Relaxed point defects in Bi2Se3O10 (C2/c)

Each is one defect in a periodic cell, named by the atoms that it adds and removes. Nearby atoms may have rearranged, and its site needn't be the most stable one. Unless it was free, the lattice is the bulk crystal's, which may come from another functional.

Bi in place of one Se atom (Bi13O60Se17, charge +3), loosely relaxed in r2SCAN:
90
Lattice="-4.8414 3.7838 -7.4423 3.1583 -7.5676 -7.4482 -7.9997 -11.3514 0.0059" pbc="T T T"
O -7.071 -9.913 -13.888
O -8.535 -12.143 -13.522
Se -2.398 -4.54 -13.204
O -4.835 -8.416 -13.098
O -9.11 -14.921 -12.757
O -6.076 -13.43 -12.39
Bi -5.594 -10.234 -12.025
O -5.847 -5.779 -11.884
O -2.698 -5.448 -11.857
O -6.601 -15.798 -11.364
Bi -9.356 -11.888 -11.408
Se -5.66 -14.387 -11.089
O 0 -6.811 -11.104
O -6.363 -8.301 -11.027
O -7.766 -10.579 -10.932
Se -5.199 -6.952 -10.839
O -3.527 -2.236 -10.814
O -3.691 -9.718 -10.587
O -8.272 -13.629 -10.284
Bi -0.927 -4.903 -10.126
Bi -8.44 -8.7 -10.003
O -6.88 -13.68 -9.846
O -5.461 -3.573 -9.684
O -5.255 -11.514 -9.572
Se -3.972 -2.932 -9.368
O -5.746 -6.441 -9.314
O -9.771 -10.557 -9.215
Se -3.882 -10.634 -9.21
O -10.7 -7.744 -9.152
O -1.918 -6.676 -9.175
O -2.848 -4.051 -8.881
O -2.539 -11.537 -8.85
O -3.723 -14.619 -8.571
Bi 0.7 -8.685 -8.623
Bi -7.18 -4.905 -8.604
O 0.417 -5.174 -8.338
Bi -7.215 -12.003 -8.146
O -7.299 -9.455 -8.146
O -4.022 -1.826 -8.139
O -4.124 -9.693 -7.866
O -8.027 -6.999 -7.784
Se -10.642 -10.715 -7.733
Se -2.666 -6.954 -7.666
O -9.664 -4.767 -7.614
O -0.09 -10.409 -7.417
Se -2.876 -14.984 -7.255
O -7.979 -14.058 -7.308
Se -6.928 -15.444 -7.2
O -1.54 -8.239 -7.183
O -5.256 -12.772 -7.087
Se -6.864 -8.126 -7.104
Se -7.157 -0.523 -7.105
O -5.252 2.143 -7.116
O -9.531 -11.887 -7.034
O -10.094 -9.401 -6.765
Bi -10.413 -6.844 -6.772
O -5.554 -5.584 -6.811
O -2.035 -5.744 -6.637
Bi -2.424 -2.587 -6.356
Bi -2.295 -10.101 -6.222
O 1.118 -7.423 -6.209
O -6.842 -3.476 -5.94
O -6.938 -11.396 -5.792
O 0.531 -4.688 -5.679
O -7.662 -8.472 -5.649
Se -5.52 -12.269 -5.523
Se -5.668 -4.564 -5.516
O -3.739 -1.002 -5.518
O -3.477 -8.384 -5.303
O -4.194 -3.828 -5.224
Bi -0.643 -6.433 -5.008
O -4.298 -11.35 -4.919
Bi -8.912 -10.186 -4.815
O -5.739 -13.525 -4.474
O -1.24 -2.11 -4.51
O -5.953 -5.342 -4.081
Se -4.336 -0.529 -3.999
O -1.595 -4.654 -3.872
Se -4.319 -8.235 -3.825
Se -0.645 -3.256 -3.415
O -7.142 -9.637 -3.262
O -3.438 -6.913 -3.09
O -3.603 -9.466 -2.865
O -3.783 -1.734 -2.915
Bi -3.823 -4.712 -2.768
O -0.497 -0.372 -2.539
Se -7.28 -10.719 -2.017
O -1.569 -2.999 -1.986
O -3.02 -5.387 -0.778
O -7.602 -10.032 -0.549

Bi in place of one Se atom (Bi13O60Se17, charge -1), loosely relaxed in r2SCAN:
90
Lattice="-4.8414 3.7838 -7.4423 3.1583 -7.5676 -7.4482 -7.9997 -11.3514 0.0059" pbc="T T T"
O -8.02 -12.136 -13.054
O -4.715 -8.554 -13.144
Se -2.487 -4.474 -13.022
O -9.305 -14.715 -12.623
Bi -6.042 -10.355 -12.2
O -5.912 -13.408 -11.957
O -5.987 -5.852 -12.018
O -2.668 -5.36 -11.638
Bi -9.48 -11.997 -11.492
O -6.578 -8.329 -11.275
O -0.023 -6.694 -11.113
Se -5.392 -7.061 -10.966
Se -5.337 -14.606 -10.893
O -7.964 -10.528 -10.926
O -3.829 -9.521 -10.598
O -3.74 -2.053 -10.622
O -8.589 -13.379 -10.164
Bi -8.747 -8.738 -10.034
Bi -0.782 -4.772 -10.039
O -5.351 -11.453 -9.744
O -5.385 -3.824 -9.743
O -5.989 -14.197 -9.371
O -5.993 -6.611 -9.431
Se -4.08 -10.489 -9.299
Se -4.046 -2.978 -9.275
O -9.955 -10.498 -9.203
O -1.916 -6.577 -9.193
O -2.729 -11.376 -8.887
O -10.826 -7.781 -8.914
O -2.774 -3.95 -8.857
Bi -7.35 -12.546 -8.649
Bi -7.243 -4.946 -8.567
Bi 0.697 -8.713 -8.53
O 0.493 -5.48 -8.282
O -7.616 -1.749 -8.279
O -7.469 -9.3 -8.242
O -4.345 -17.264 -7.912
O -4.365 -9.666 -7.883
O -4.312 -2.072 -7.918
Se -2.77 -14.707 -7.741
Se -2.685 -6.99 -7.738
Se -2.7 0.516 -7.699
O -0.122 -10.583 -7.579
O -8.007 -6.806 -7.562
O -9.554 -4.637 -7.583
O -0.071 -3.041 -7.511
O -1.628 -8.341 -7.348
O -1.626 -0.819 -7.3
Se -6.923 -15.666 -7.175
Se -6.906 -8.12 -7.153
Se -7.081 -0.598 -7.125
O -5.323 -5.432 -6.961
O -5.344 -13.113 -6.913
O -5.288 2.187 -6.906
O -2.176 -13.504 -6.679
O -10.077 -9.651 -6.645
O -2.105 -5.832 -6.608
Bi -2.462 -10.216 -6.351
Bi -10.361 -6.368 -6.349
Bi -2.477 -2.631 -6.262
O 0.936 -7.514 -6.013
O -7.056 -3.742 -5.996
O -6.943 -11.299 -5.893
O -7.634 -8.522 -5.661
O 0.458 -4.787 -5.653
Se -5.614 -12.22 -5.559
Se -5.684 -4.563 -5.595
O -3.602 -8.498 -5.49
O -3.607 -0.898 -5.48
O -4.306 -11.286 -5.132
O -4.424 -3.576 -5.148
Bi -8.834 -10.207 -4.798
Bi -0.876 -6.399 -4.822
O -1.13 -2.001 -4.533
O -5.886 -5.52 -4.254
O -5.833 -13.166 -4.207
Se -4.292 -8.137 -3.97
Se -4.292 -0.439 -3.976
O -1.673 -4.488 -3.913
O -9.659 -8.319 -3.834
O -3.202 -6.812 -3.569
Se -0.566 -3.199 -3.458
O -6.979 -9.644 -3.176
O -3.672 -9.329 -2.923
O -3.7 -1.625 -2.898
Bi -4.108 -4.95 -2.578
O -0.614 -0.081 -2.294
O -1.268 -2.832 -1.953
Se -7.255 -10.585 -1.838
O -5.352 -6.578 -1.818

Bi in place of one Se atom (Bi13O60Se17, charge -3), loosely relaxed in r2SCAN:
90
Lattice="-4.8414 3.7838 -7.4423 3.1583 -7.5676 -7.4482 -7.9997 -11.3514 0.0059" pbc="T T T"
O -4.867 -8.504 -13.143
O -8.076 -12.129 -12.976
Se -2.508 -4.432 -12.969
O -9.398 -14.562 -12.656
Bi -6.186 -10.467 -12.226
O -5.837 -13.382 -12.055
O -6.059 -5.906 -12.024
O -2.586 -5.303 -11.567
Bi -9.521 -12.186 -11.382
O -6.612 -8.411 -11.179
Se -5.444 -7.106 -10.972
O -7.976 -10.637 -10.839
O -3.721 -9.402 -10.586
O -3.757 -2.521 -10.588
O -8.335 -13.468 -10.2
Bi -8.772 -8.809 -9.999
O -5.302 -11.368 -9.869
Bi -0.715 -4.652 -9.887
O -5.889 -3.538 -9.807
O -5.999 -6.552 -9.451
O -5.775 -14.153 -9.445
O -10.106 -10.514 -9.256
Se -4.046 -10.41 -9.349
Se -4.031 -3.631 -9.264
O -1.846 -6.513 -9.176
O -2.723 -11.323 -8.902
O -10.87 -7.795 -8.943
Bi -7.166 -12.552 -8.652
O -2.176 -3.586 -8.697
Bi 0.659 -8.671 -8.556
Bi -7.255 -4.84 -8.644
O -7.493 -9.406 -8.271
O 0.581 -5.383 -8.162
O -4.289 -17.192 -7.949
O -4.41 -9.655 -7.918
O -4.298 -2.645 -7.868
Se -2.829 -14.646 -7.784
O -8.131 -6.927 -7.672
Se -2.662 -6.916 -7.728
Se -2.727 0.404 -7.713
O -0.144 -10.508 -7.54
O -9.602 -4.553 -7.52
O -1.651 -8.341 -7.387
O -1.603 -0.893 -7.425
O -7.808 -14.286 -7.331
Se -6.972 -8.136 -7.228
O -5.167 -12.92 -7.075
Se -7.176 -0.581 -7.096
Se -6.785 -15.652 -6.993
O -5.439 -5.492 -6.917
O -5.235 2.244 -6.836
O -2.307 -13.463 -6.657
O -10.087 -9.747 -6.682
O -2.116 -5.807 -6.59
Bi -2.421 -2.841 -6.544
Bi -2.469 -10.182 -6.404
Bi -10.398 -6.331 -6.366
O -6.969 -3.562 -5.975
O -6.937 -11.392 -5.883
O 0.856 -7.596 -5.936
O -7.599 -8.581 -5.71
Se -5.539 -12.225 -5.626
Se -5.696 -4.529 -5.59
O -3.553 -1.016 -5.562
O -3.655 -8.487 -5.54
O 0.56 -4.778 -5.507
O -4.313 -3.718 -5.152
O -4.315 -11.24 -5.09
Bi -8.877 -10.245 -4.803
Bi -0.839 -6.46 -4.477
O -5.691 -13.346 -4.41
O -1.064 -2.024 -4.443
O -5.99 -5.415 -4.213
Se -4.38 -8.077 -4.055
Se -4.182 -0.49 -4.073
O -9.575 -8.281 -3.908
O -3.361 -6.696 -3.726
O -1.648 -4.513 -3.714
O -3.056 0.771 -3.727
Se -8.388 -7.026 -3.555
Se -0.538 -3.176 -3.363
O -6.938 -9.624 -3.209
O -3.73 -9.194 -2.944
O -3.671 -1.681 -2.918
Bi -4.107 -4.853 -2.666
O -8.648 -11.318 -2.291
Se -7.247 -10.541 -1.867
O -5.369 -6.52 -1.825
O -1.217 -2.764 -1.834
O -2.931 -5.464 -0.815

Bi in place of one Se atom (Bi13O60Se17, charge +4, atomic moments summing to 0.9 μB), loosely relaxed in r2SCAN:
90
Lattice="-4.8414 3.7838 -7.4423 3.1583 -7.5676 -7.4482 -7.9997 -11.3514 0.0059" pbc="T T T"
O -7.073 -9.883 -13.917
O -8.588 -12.056 -13.515
Se -2.395 -4.528 -13.181
O -4.834 -8.425 -13.092
O -9.105 -14.901 -12.767
Bi -5.601 -10.236 -12.051
O -5.827 -5.792 -11.888
O -2.684 -5.406 -11.802
Bi -9.51 -11.701 -11.482
O -0.033 -6.781 -11.098
O -7.845 -10.522 -10.988
O -6.348 -8.308 -11.011
Se -5.183 -6.948 -10.825
O -3.565 -2.176 -10.783
O -3.728 -9.753 -10.586
O -8.035 -13.729 -10.376
Bi -0.985 -4.954 -10.097
Bi -8.38 -8.634 -9.965
O -6.817 -13.708 -9.871
O -5.475 -3.562 -9.688
O -5.295 -11.555 -9.566
O -5.741 -6.437 -9.305
Se -3.995 -2.908 -9.348
Se -3.917 -10.671 -9.209
O -9.808 -10.515 -9.236
O -1.977 -6.678 -9.186
O -10.711 -7.693 -9.14
O -2.569 -11.567 -8.858
O -2.852 -4.018 -8.882
O -3.728 -14.611 -8.599
Bi 0.681 -8.686 -8.591
Bi -7.169 -4.893 -8.587
O 0.411 -5.22 -8.329
Bi -7.23 -11.965 -8.076
O -7.268 -9.466 -8.122
O -4.055 -1.832 -8.095
O -4.444 -17.557 -7.985
O -4.16 -9.748 -7.853
O -8.011 -7.012 -7.754
Se -10.653 -10.705 -7.749
Se -2.686 -6.968 -7.645
O -9.685 -4.753 -7.597
O -7.977 -14.08 -7.364
O -0.111 -10.429 -7.418
Se -2.896 -14.956 -7.27
Se -6.93 -15.47 -7.215
O -1.552 -8.26 -7.223
O -5.227 -12.79 -7.085
O -9.523 -11.88 -7.066
Se -6.837 -8.125 -7.077
Se -7.156 -0.537 -7.102
O -5.268 2.118 -7.07
O -10.096 -9.395 -6.773
Bi -10.428 -6.858 -6.807
O -5.539 -5.561 -6.819
O -2.039 -5.759 -6.636
Bi -2.427 -2.592 -6.345
Bi -2.266 -10.113 -6.23
O 1.103 -7.436 -6.178
O -6.833 -3.461 -5.936
O -6.937 -11.446 -5.774
O 0.542 -4.678 -5.673
O -7.619 -8.526 -5.629
Se -5.501 -12.287 -5.533
Se -5.655 -4.549 -5.516
O -3.703 -0.976 -5.511
O -3.448 -8.394 -5.306
O -4.184 -3.816 -5.209
Bi -0.645 -6.415 -4.971
O -9.096 -5.911 -4.973
O -4.309 -11.388 -4.871
Bi -8.966 -10.23 -4.803
O -5.795 -13.572 -4.505
O -1.234 -2.09 -4.509
O -5.947 -5.344 -4.092
Se -4.351 -0.534 -4.008
O -9.698 -8.257 -3.949
O -1.613 -4.633 -3.875
Se -4.299 -8.24 -3.834
Se -8.615 -6.947 -3.776
Se -0.657 -3.241 -3.404
O -7.177 -9.634 -3.283
O -3.429 -6.907 -3.107
O -3.587 -9.46 -2.856
O -3.79 -1.711 -2.909
Bi -3.838 -4.725 -2.756
O -0.514 -0.354 -2.506
Se -7.305 -10.682 -2.011
O -1.568 -2.979 -1.976
O -3.006 -5.405 -0.775

Bi in place of one Se atom (Bi13O60Se17, charge +2, atomic moments summing to 0.9 μB), loosely relaxed in r2SCAN:
90
Lattice="-4.8414 3.7838 -7.4423 3.1583 -7.5676 -7.4482 -7.9997 -11.3514 0.0059" pbc="T T T"
O -7.061 -9.923 -13.855
O -8.509 -12.177 -13.552
Se -2.387 -4.535 -13.231
O -4.815 -8.436 -13.102
O -9.099 -14.917 -12.783
O -6.161 -13.413 -12.349
Bi -5.578 -10.268 -12.012
O -5.858 -5.812 -11.872
O -2.694 -5.454 -11.896
Bi -9.291 -11.974 -11.411
O -6.618 -15.813 -11.328
Se -5.691 -14.403 -11.073
O -6.348 -8.343 -11.043
O -0.029 -6.904 -11.04
O -7.665 -10.703 -10.87
Se -5.205 -6.987 -10.836
O -3.531 -2.205 -10.822
O -3.67 -9.757 -10.578
O -8.236 -13.731 -10.237
Bi -8.519 -8.799 -10.156
Bi -0.89 -4.929 -10.14
O -6.854 -13.728 -9.787
O -5.43 -3.608 -9.721
O -5.227 -11.533 -9.499
Se -3.963 -2.927 -9.386
O -5.757 -6.474 -9.311
O -9.756 -10.635 -9.203
Se -3.862 -10.636 -9.179
O -10.676 -7.776 -9.18
O -1.983 -6.667 -9.169
O -2.813 -4.015 -8.897
O -2.52 -11.532 -8.796
Bi 0.695 -8.683 -8.639
Bi -7.172 -4.906 -8.617
O -3.754 -14.547 -8.532
O 0.383 -5.175 -8.32
O -7.374 -9.385 -8.193
Bi -7.196 -11.919 -8.1
O -4.057 -1.835 -8.146
O -4.107 -9.657 -7.864
Se -10.673 -10.729 -7.751
O -8.041 -6.907 -7.796
O -9.664 -4.729 -7.66
Se -2.676 -6.961 -7.646
O -0.065 -10.409 -7.411
Se -2.879 -14.967 -7.253
O -8.062 -14.06 -7.292
Se -6.975 -15.402 -7.206
O -1.532 -8.231 -7.176
Se -6.931 -8.093 -7.143
Se -7.132 -0.519 -7.096
O -5.245 2.156 -7.148
O -9.604 -11.895 -6.988
O -5.446 -12.797 -6.908
O -10.12 -9.409 -6.799
Bi -10.37 -6.817 -6.779
O -5.564 -5.621 -6.782
O -2.037 -5.732 -6.632
Bi -2.438 -2.593 -6.366
Bi -2.336 -10.109 -6.196
O 1.132 -7.409 -6.231
O -7.003 -10.973 -6.065
O -6.813 -3.477 -5.952
O -7.833 -8.342 -5.702
O 0.543 -4.678 -5.672
Se -5.67 -4.587 -5.499
O -3.816 -1.066 -5.484
Se -5.639 -12.198 -5.337
O -3.438 -8.346 -5.299
O -4.179 -3.887 -5.207
O -4.258 -11.3 -4.987
Bi -0.638 -6.429 -5.03
Bi -8.84 -10.19 -4.932
O -1.211 -2.11 -4.532
O -5.278 -13.613 -4.335
O -5.991 -5.322 -4.051
Se -4.38 -0.575 -3.96
O -1.584 -4.65 -3.876
Se -4.315 -8.188 -3.838
Se -0.63 -3.256 -3.426
O -7.081 -9.701 -3.331
O -3.444 -6.858 -3.119
O -3.621 -9.413 -2.864
O -3.82 -1.8 -2.88
Bi -3.804 -4.656 -2.754
O -0.464 -0.41 -2.542
Se -7.25 -10.744 -2.055
O -1.561 -2.999 -2.002
O -2.988 -5.377 -0.786
O -7.563 -10.01 -0.609

Bi in place of one Se atom (Bi13O60Se17, charge -2, atomic moments summing to 0.8 μB), loosely relaxed in r2SCAN:
90
Lattice="-4.8414 3.7838 -7.4423 3.1583 -7.5676 -7.4482 -7.9997 -11.3514 0.0059" pbc="T T T"
O -4.844 -8.542 -13.154
O -8.052 -12.119 -12.995
Se -2.509 -4.413 -12.972
O -9.399 -14.546 -12.67
Bi -6.191 -10.494 -12.228
O -5.863 -13.367 -12.038
O -6.05 -5.936 -12.02
O -2.61 -5.26 -11.556
Bi -9.521 -12.147 -11.402
O -6.607 -8.435 -11.2
Se -5.435 -7.137 -10.973
O -7.972 -10.664 -10.811
O -3.7 -9.405 -10.551
O -3.723 -2.318 -10.574
O -8.441 -13.478 -10.175
Bi -8.765 -8.826 -10.022
O -5.304 -11.37 -9.87
Bi -0.737 -4.698 -9.93
O -5.742 -3.628 -9.798
O -5.837 -14.148 -9.442
O -6.001 -6.606 -9.444
Se -4.042 -10.429 -9.332
O -10.11 -10.504 -9.241
O -1.874 -6.535 -9.17
Se -4.033 -3.342 -9.241
O -10.835 -7.766 -8.952
O -2.729 -11.364 -8.897
Bi -7.228 -12.531 -8.69
O -2.317 -3.711 -8.674
Bi -7.26 -4.918 -8.621
Bi 0.69 -8.705 -8.537
O -7.495 -9.371 -8.255
O -7.718 -1.729 -8.272
O 0.567 -5.418 -8.201
O -4.299 -17.203 -7.953
O -4.404 -9.69 -7.889
O -4.298 -2.378 -7.873
Se -2.827 -14.665 -7.78
Se -2.655 -6.972 -7.72
Se -2.742 0.447 -7.698
O -0.117 -10.556 -7.567
O -8.077 -6.879 -7.628
O -9.584 -4.57 -7.53
O -7.896 -14.319 -7.404
O -1.636 -8.377 -7.397
O -1.617 -0.857 -7.386
Se -6.938 -8.135 -7.208
Se -6.834 -15.65 -7.055
O -5.22 -12.954 -7.068
Se -7.143 -0.62 -7.1
O -5.382 -5.438 -6.972
O -5.253 2.242 -6.831
O -2.293 -13.474 -6.673
O -10.091 -9.705 -6.674
O -2.074 -5.869 -6.564
Bi -2.463 -10.232 -6.395
Bi -10.395 -6.336 -6.372
Bi -2.437 -2.715 -6.393
O 0.861 -7.57 -5.955
O -6.983 -3.607 -5.971
O -6.955 -11.387 -5.876
O -7.593 -8.562 -5.696
Se -5.557 -12.224 -5.629
O 0.51 -4.777 -5.558
Se -5.675 -4.535 -5.608
O -3.598 -8.499 -5.522
O -3.555 -0.956 -5.509
O -4.323 -3.68 -5.156
O -4.32 -11.243 -5.113
Bi -8.859 -10.216 -4.81
Bi -0.851 -6.419 -4.634
O -1.085 -2.029 -4.485
O -5.703 -13.322 -4.388
O -5.936 -5.477 -4.263
Se -4.33 -8.117 -4.032
Se -4.213 -0.461 -4.009
O -9.6 -8.272 -3.906
O -1.651 -4.504 -3.778
O -3.099 0.82 -3.677
O -3.278 -6.765 -3.642
Se -8.419 -7.014 -3.54
Se -0.527 -3.192 -3.403
O -6.956 -9.617 -3.216
O -3.721 -9.274 -2.94
O -3.661 -1.662 -2.905
Bi -4.11 -4.907 -2.626
O -8.626 -11.356 -2.296
Se -7.241 -10.544 -1.874
O -1.192 -2.782 -1.88
O -5.378 -6.55 -1.835

Bi in place of one O atom (Bi13O59Se18, charge +1), loosely relaxed in r2SCAN:
90
Lattice="-4.8414 3.7838 -7.4423 3.1583 -7.5676 -7.4482 -7.9997 -11.3514 0.0059" pbc="T T T"
O -4.944 -8.251 -13.128
Se -2.434 -4.571 -13.105
O -8.324 -12.35 -12.988
O -1.111 -3.683 -12.645
Bi -5.819 -10.147 -12.179
O -5.853 -13.441 -12.091
O -6.022 -5.759 -11.955
O -2.737 -5.469 -11.749
Se -9.056 -11.972 -11.499
Se -1.275 -7.909 -11.259
O -3.554 -2.399 -11.159
O -7.992 -10.612 -11.094
O -6.524 -8.288 -11.091
O -0.058 -6.705 -10.972
Se -5.348 -6.965 -10.936
O -3.663 -9.69 -10.831
O -8.428 -13.13 -10.416
O -0.807 -9.099 -10.156
Bi -0.857 -4.757 -10.09
Bi -8.887 -8.771 -10.049
O -5.344 -11.311 -9.761
O -5.315 -3.455 -9.617
O -5.841 -14.122 -9.481
Se -3.897 -2.525 -9.489
Se -3.929 -10.499 -9.408
O -5.803 -6.438 -9.383
O -10.024 -10.551 -9.245
O -2.096 -6.426 -9.19
O -2.714 -11.514 -8.932
O -10.73 -7.745 -8.892
O -2.647 -3.578 -8.904
Bi -7.106 -12.496 -8.639
Bi 0.687 -8.506 -8.568
Bi -7.276 -4.998 -8.613
O 0.536 -5.617 -8.419
O -7.574 -9.464 -8.308
O -7.466 -1.478 -8.151
O -4.146 -9.491 -8.112
O -4.356 -17.344 -7.927
O -7.948 -14.511 -7.881
Se -2.634 -14.705 -7.784
O -8.062 -6.951 -7.815
Se -2.794 -6.833 -7.683
Se -2.615 0.31 -7.73
O -0.292 -10.321 -7.59
O -9.585 -4.724 -7.429
O -1.479 -0.975 -7.396
Se -6.868 -15.816 -7.314
Se -6.977 -8.246 -7.277
O -1.635 -8.073 -7.198
Se -7.175 -0.207 -7.027
O -5.323 2.108 -7.024
O -5.477 -13.159 -6.922
O -2.182 -13.573 -6.615
O -10.11 -9.832 -6.648
O -5.597 -5.865 -6.638
O -2.244 -5.609 -6.627
Bi -1.965 -3.122 -6.607
Bi -4.927 -2.114 -6.509
Bi -2.445 -10.047 -6.357
Bi -10.354 -6.531 -6.356
O 1.093 -7.441 -6.133
O -6.89 -11.19 -5.973
O 0.262 -4.713 -5.872
O -7.073 -3.824 -5.936
O -7.778 -8.51 -5.783
Se -5.633 -12.198 -5.574
O -3.788 -8.507 -5.484
Se -5.898 -4.868 -5.374
O -3.629 -0.918 -5.257
O -4.24 -11.377 -5.232
O -4.556 -3.853 -5.092
Bi -8.823 -10.238 -4.817
Bi -0.713 -6.502 -4.802
O -1.105 -2.123 -4.607
O -5.916 -13.076 -4.197
O -9.675 -8.318 -3.881
Se -4.309 -8.068 -3.931
O -6.098 -5.586 -3.924
O -1.531 -4.616 -3.802
Se -8.453 -7.077 -3.558
O -3.133 -6.789 -3.637
Se -0.592 -3.174 -3.39
O -6.947 -9.667 -3.195
O -3.666 -9.311 -2.92
Bi -3.834 -4.904 -2.547
O -8.493 -11.565 -2.346
O -1.564 -2.804 -2.026
Se -7.212 -10.621 -1.865
O -4.855 -6.682 -1.695

Bi in place of one O atom (Bi13O59Se18, charge +3), loosely relaxed in r2SCAN:
90
Lattice="-4.8414 3.7838 -7.4423 3.1583 -7.5676 -7.4482 -7.9997 -11.3514 0.0059" pbc="T T T"
O -4.45 -8.525 -13.15
O -9.002 -12.779 -12.689
Bi -5.634 -10.172 -12.293
O -1.456 -4.827 -12.246
Bi -2.706 -2.796 -12.06
O -5.898 -5.848 -11.993
O -6.071 -13.44 -11.89
O -8.023 -10.547 -11.321
O -6.474 -8.31 -11.287
Se -9.225 -11.736 -11.19
Se -5.446 -14.648 -10.852
O 0.118 -6.973 -10.851
Se -5.455 -6.98 -10.8
O -3.898 -9.657 -10.591
O -4.317 -1.742 -10.295
O -8.617 -12.937 -10.155
Bi -8.713 -8.574 -10.061
Bi -0.537 -5.035 -9.982
O -5.437 -4.025 -9.738
O -5.565 -11.378 -9.54
O -6.201 -14.318 -9.353
O -6.405 -6.629 -9.406
O -2.087 -6.557 -9.293
O -2.779 -3.697 -9.3
Se -4.224 -10.477 -9.19
O -9.696 -10.439 -9.201
Se -4.257 -2.98 -9.183
O -10.445 -7.51 -8.868
O -2.933 -11.439 -8.738
Bi 0.752 -8.865 -8.622
Bi -7.237 -4.778 -8.458
Bi -7.269 -12.633 -8.323
O 0.646 -5.708 -8.268
O -7.678 -1.878 -8.289
O -7.592 -9.11 -8.183
O -4.378 -9.514 -7.855
Se -2.741 -7.061 -7.828
Se -2.596 0.366 -7.84
O -0.176 -10.737 -7.712
O -4.528 -2.464 -7.65
Se -2.825 -14.4 -7.533
O -0.002 -3.282 -7.371
O -1.545 -8.27 -7.344
O -8.109 -6.603 -7.345
O -1.55 -0.922 -7.336
Se -7.005 -0.673 -7.27
Se -6.785 -15.864 -7.181
O -5.44 1.432 -7.076
Se -7.027 -7.996 -7.048
O -9.644 -4.3 -6.963
O -5.392 -5.495 -6.882
O -5.315 -13.072 -6.766
O -2.259 -5.791 -6.731
O -2.163 -13.166 -6.569
O -10.233 -9.828 -6.631
O 2.007 -7.46 -6.594
Se -4.633 2.769 -6.547
Bi -10.214 -6.304 -6.404
Bi -2.377 -10.2 -6.347
Bi -2.489 -2.77 -6.197
O -6.924 -11.193 -6.038
O -6.953 -3.654 -5.998
O 0.666 -5.197 -5.676
O -7.831 -8.472 -5.624
Se -5.598 -12.049 -5.495
Se -5.674 -4.595 -5.516
O -3.301 -8.307 -5.383
O -3.593 -1.006 -5.42
O -4.313 -11.054 -5.144
O -4.352 -3.721 -5.029
Bi -8.822 -10.315 -4.852
Bi -1.454 -6.519 -4.853
O -1.096 -1.942 -4.598
O -1.75 -4.391 -4.323
O -5.877 -12.852 -4.078
O -6.03 -5.457 -4.148
Se -4.337 -8.025 -4.017
Se -4.294 -0.564 -3.938
O -9.671 -8.443 -3.786
O -3.376 -6.574 -3.635
Se -0.573 -3.244 -3.623
O -6.91 -9.8 -3.378
O -3.797 -9.068 -2.822
O -3.885 -1.808 -2.849
Bi -4.263 -4.772 -2.435
O -1.407 -3.03 -2.165
O -8.24 -11.643 -2.022
Se -7.024 -10.533 -1.9
O -5.358 -6.565 -1.643
O -7.213 -9.441 -0.671

Bi in place of one O atom (Bi13O59Se18, charge +5), loosely relaxed in r2SCAN:
90
Lattice="-4.8414 3.7838 -7.4423 3.1583 -7.5676 -7.4482 -7.9997 -11.3514 0.0059" pbc="T T T"
O -4.511 -8.318 -12.932
O -8.897 -12.595 -12.674
Bi -2.551 -2.821 -12.688
O -1.463 -5.393 -12.582
Bi -5.731 -10.137 -12.046
O -5.882 -13.22 -11.936
O -6.053 -5.699 -11.896
O -8.012 -10.481 -11.19
O -6.55 -8.199 -11.155
Se -9.21 -11.736 -11.143
Se -5.358 -14.509 -10.919
O -3.843 -2.02 -10.909
Se -5.466 -6.85 -10.783
O -3.936 -9.461 -10.486
O -8.54 -12.951 -10.151
Bi -0.577 -5.022 -10.222
Bi -8.756 -8.58 -9.98
O -3.108 -4.409 -10.03
O -5.678 -3.503 -9.814
O -5.522 -11.292 -9.577
Se -4.065 -3.127 -9.641
O -6.036 -14.171 -9.404
O -6.176 -6.426 -9.287
O -1.703 -6.66 -9.169
O -9.597 -10.488 -9.104
Se -4.197 -10.392 -9.143
Bi 0.373 -8.405 -8.879
O -2.889 -11.349 -8.755
O -10.624 -7.488 -8.713
O 0.894 -5.597 -8.697
Bi -7.219 -12.549 -8.356
Bi -7.286 -4.732 -8.394
O -7.466 -9.116 -8.176
O -3.767 -2.46 -8.183
O -7.34 -1.53 -8.145
O -4.42 -9.521 -7.752
Se -2.733 -6.919 -7.825
Se -10.435 -10.997 -7.7
Se -2.68 -14.392 -7.565
O 0.001 -3.324 -7.623
O -4.504 -17.606 -7.473
Se -6.68 -15.783 -7.494
O -0.345 -10.467 -7.52
O -8.099 -6.65 -7.39
O -9.376 -12.276 -7.221
O -1.715 -8.192 -7.194
Se -6.883 -7.968 -7.094
O -9.622 -4.415 -7.109
Se -7.333 -0.341 -7.036
O -5.699 0.225 -6.86
O -5.521 -5.437 -6.757
O -5.352 -13.147 -6.679
O 1.536 -8.472 -6.726
O -2.3 -5.682 -6.705
Se -5.037 1.959 -6.737
O -10.012 -9.78 -6.571
O -2.037 -13.242 -6.495
Bi -10.096 -6.378 -6.307
Bi -2.598 -10.101 -6.194
Bi -2.289 -2.83 -6.206
O 0.77 -5.353 -6.102
O -6.915 -11.231 -5.911
O -6.918 -3.415 -5.871
O -7.516 -8.459 -5.58
O -3.514 -1.055 -5.565
Se -5.693 -4.438 -5.453
Se -5.637 -12.158 -5.386
O -3.556 -8.26 -5.319
O -4.26 -3.694 -5.064
O -4.346 -11.174 -4.988
Bi -8.702 -10.167 -4.803
Bi -1.506 -6.563 -4.784
O -0.981 -2.007 -4.55
O -1.711 -4.428 -4.151
Se -4.346 -0.555 -4.19
O -5.914 -12.951 -3.963
O -9.708 -8.158 -4.03
O -6.005 -5.202 -3.994
Se -4.432 -7.948 -3.856
O -3.402 -6.505 -3.609
O -3.035 0.544 -3.517
Se -0.681 -3.197 -3.365
O -4.108 -1.778 -3.035
O -3.774 -9.032 -2.754
O -7.293 -9.507 -2.728
Bi -4.239 -4.595 -2.569
O -1.749 -2.804 -2.106
O -0.385 -0.492 -1.97
Se -7.304 -10.66 -1.555
O -5.049 -6.468 -1.58
